Relaxed structures from a DFT study of the Σ5 (110)/(7-10)[001] asymmetric tilt grain boundary in bcc Ta

They can include metastable forms and reference structures, such as a clean host or a free molecule. Learned potentials proposed many of the starting structures, and made any amorphous part.

One form of the boundary (Ta62), relaxed in r2SCAN:
62
Lattice="3.3048 0 0 -1.6524 11.6843 0.0126 0 -1.3822 29.389" pbc="T T T"
Ta 0.826 8.176 0.018
Ta -0.826 10.538 0.016
Ta 0.826 1.19 2.314
Ta 2.479 3.517 2.327
Ta 0.826 5.842 2.348
Ta -0.826 8.176 2.368
Ta 0.826 10.502 2.352
Ta 2.479 1.192 4.604
Ta 0.826 3.54 4.701
Ta -0.826 5.849 4.653
Ta -0.826 10.501 4.658
Ta 0.826 8.163 4.761
Ta 0.826 1.251 6.824
Ta 0.826 5.766 6.848
Ta 0.826 10.475 6.904
Ta 2.479 3.539 7.239
Ta -0.826 8.017 7.265
Ta 2.479 0.912 8.928
Ta 0.826 9.231 9.278
Ta 0.826 6.08 9.513
Ta 0.826 3.016 9.764
Ta -0.826 11.183 10.596
Ta -0.826 7.904 11.003
Ta 2.479 4.701 11.378
Ta 2.479 1.49 11.855
Ta 0.826 9.807 12.424
Ta 0.826 6.54 12.814
Ta 0.826 3.315 13.228
Ta 0.826 0.044 13.771
Ta -0.826 8.406 14.293
Ta -0.826 5.167 14.695
Ta 2.479 1.928 15.098
Ta 0.826 10.289 15.62
Ta 0.826 7.019 16.163
Ta 0.826 3.794 16.576
Ta 0.826 0.527 16.967
Ta -0.826 8.844 17.535
Ta -0.826 5.632 18.012
Ta 2.479 2.43 18.388
Ta 2.479 -0.849 18.794
Ta 0.826 7.317 19.627
Ta 0.826 4.254 19.877
Ta 0.826 1.103 20.112
Ta -0.826 9.422 20.463
Ta 2.479 2.317 22.126
Ta -0.826 6.795 22.152
Ta 0.826 -0.141 22.486
Ta 0.826 4.568 22.542
Ta 0.826 9.083 22.566
Ta 0.826 2.17 24.629
Ta 2.479 -0.168 24.732
Ta 2.479 4.485 24.737
Ta 0.826 6.794 24.689
Ta -0.826 9.142 24.786
Ta 0.826 -0.169 27.039
Ta 2.479 2.158 27.023
Ta 0.826 4.491 27.043
Ta -0.826 6.817 27.064
Ta 0.826 9.144 27.077
Ta 2.479 -0.204 29.374
Ta 0.826 2.157 29.373
Ta -0.826 4.46 29.389

One form of the boundary (Ta58), relaxed in r2SCAN:
{"group": "C2/m", "cell": {"a": 23.369, "b": 3.305, "c": 28.205, "beta": 102.61}, "sites": [["Ta", "4i", 0.0005, 0, 0.2073], ["Ta", "4i", 0.0072, 0, 0.5615], ["Ta", "4i", 0.0166, 0.5, 0.8737], ["Ta", "4i", 0.0231, 0, 0.6815], ["Ta", "4i", 0.0393, 0, 0.957], ["Ta", "4i", 0.0504, 0.5, 0.2815], ["Ta", "4i", 0.0601, 0.5, 0.3899], ["Ta", "4i", 0.0617, 0.5, 0.0412], ["Ta", "4i", 0.0714, 0.5, 0.5081], ["Ta", "4i", 0.0838, 0, 0.1255], ["Ta", "4i", 0.0854, 0.5, 0.6301], ["Ta", "4i", 0.0898, 0.5, 0.7659], ["Ta", "4i", 0.1103, 0.5, 0.2084], ["Ta", "4i", 0.1143, 0, 0.8669], ["Ta", "4i", 0.1308, 0, 0.3409], ["Ta", "4i", 0.1375, 0.5, 0.9555], ["Ta", "4i", 0.138, 0, 0.4581], ["Ta", "4i", 0.1485, 0, 0.5767], ["Ta", "4i", 0.1619, 0, 0.0411], ["Ta", "4i", 0.1621, 0, 0.698], ["Ta", "4i", 0.1844, 0.5, 0.1267], ["Ta", "4i", 0.192, 0, 0.7942], ["Ta", "4i", 0.2047, 0.5, 0.292], ["Ta", "4i", 0.2058, 0.5, 0.4077], ["Ta", "4i", 0.211, 0, 0.2117], ["Ta", "4i", 0.2154, 0.5, 0.8742], ["Ta", "4i", 0.2157, 0.5, 0.525], ["Ta", "4i", 0.2256, 0.5, 0.6417], ["Ta", "4i", 0.2373, 0, 0.9579]]}

One form of the boundary (Ta56), relaxed in r2SCAN:
{"group": "C2/m", "cell": {"a": 23.369, "b": 3.305, "c": 28.647, "beta": 111.86}, "sites": [["Ta", "4i", 0.0045, 0.5, 0.1258], ["Ta", "4i", 0.0105, 0.5, 0.6338], ["Ta", "4i", 0.0172, 0, 0.2948], ["Ta", "4i", 0.0313, 0, 0.9566], ["Ta", "4i", 0.0382, 0, 0.5625], ["Ta", "4i", 0.0441, 0.5, 0.225], ["Ta", "4i", 0.0656, 0.5, 0.4913], ["Ta", "4i", 0.07, 0.5, 0.0434], ["Ta", "4i", 0.078, 0, 0.846], ["Ta", "4i", 0.0826, 0.5, 0.7585], ["Ta", "4i", 0.0934, 0, 0.4205], ["Ta", "4i", 0.1057, 0, 0.131], ["Ta", "4i", 0.1135, 0, 0.6847], ["Ta", "4i", 0.1199, 0.5, 0.35], ["Ta", "4i", 0.1278, 0.5, 0.9499], ["Ta", "4i", 0.1414, 0.5, 0.6134], ["Ta", "4i", 0.1492, 0, 0.2831], ["Ta", "4i", 0.1681, 0, 0.0404], ["Ta", "4i", 0.1696, 0, 0.5434], ["Ta", "4i", 0.1698, 0.5, 0.2143], ["Ta", "4i", 0.1837, 0, 0.7965], ["Ta", "4i", 0.1884, 0.5, 0.8737], ["Ta", "4i", 0.1977, 0.5, 0.474], ["Ta", "4i", 0.2036, 0.5, 0.1277], ["Ta", "4i", 0.2203, 0.5, 0.7351], ["Ta", "4i", 0.2253, 0, 0.4042], ["Ta", "4i", 0.2321, 0, 0.9576], ["Ta", "4i", 0.2459, 0, 0.6659]]}

One form of the boundary (Ta60), relaxed in r2SCAN:
60
Lattice="3.3048 0 0 -1.6524 11.6843 0.0064 0 -0.3826 28.4641" pbc="T T T"
Ta 0 8.172 1.13
Ta 1.652 10.512 1.138
Ta 1.652 1.199 1.191
Ta 0 3.502 1.232
Ta 1.652 5.821 1.153
Ta 0 1.177 3.483
Ta 0 5.822 3.455
Ta 1.652 8.17 3.483
Ta 0 10.511 3.459
Ta 1.652 3.501 3.672
Ta 1.652 1.272 5.712
Ta 1.652 5.763 5.656
Ta 1.652 10.399 5.741
Ta 0 8.066 5.824
Ta 0 3.548 6.448
Ta 0 0.549 7.759
Ta 1.652 8.695 8.038
Ta 1.652 5.656 8.301
Ta 1.652 2.505 8.764
Ta 0 10.724 9.396
Ta 0 7.481 9.866
Ta 0 4.281 10.167
Ta 0 1 10.73
Ta 1.652 9.389 11.235
Ta 1.652 6.095 11.647
Ta 1.652 2.873 12.064
Ta 0 11.266 12.626
Ta 0 7.975 13.102
Ta 0 4.731 13.504
Ta 0 1.464 13.957
Ta 1.652 9.853 14.508
Ta 1.652 6.586 14.96
Ta 1.652 3.342 15.363
Ta 1.652 0.051 15.838
Ta 0 8.444 16.401
Ta 0 5.223 16.817
Ta 0 1.928 17.229
Ta 1.652 10.317 17.735
Ta 1.652 7.037 18.297
Ta 1.652 3.836 18.598
Ta 1.652 0.593 19.068
Ta 0 8.813 19.7
Ta 0 5.661 20.163
Ta 0 2.622 20.426
Ta 1.652 10.768 20.705
Ta 1.652 7.77 22.016
Ta 1.652 3.252 22.641
Ta 0 0.918 22.724
Ta 0 5.554 22.809
Ta 0 10.045 22.752
Ta 0 7.816 24.792
Ta 1.652 0.806 25.006
Ta 0 3.148 24.981
Ta 1.652 5.496 25.01
Ta 1.652 10.141 24.981
Ta 1.652 7.815 27.232
Ta 0 0.805 27.327
Ta 1.652 3.146 27.335
Ta 0 5.497 27.311
Ta 0 10.118 27.274

The cleaved cell (Ta6), relaxed in r2SCAN:
6
Lattice="1.6524 -2.3369 0 1.6524 2.3369 0 0 0 27.0212" pbc="T T F"
Ta 1.656 0.002 7.768
Ta 0.003 0.002 9.997
Ta 1.656 0.002 12.339
Ta 0.003 0.002 14.683
Ta 1.656 0.002 17.024
Ta 0.003 0.002 19.253
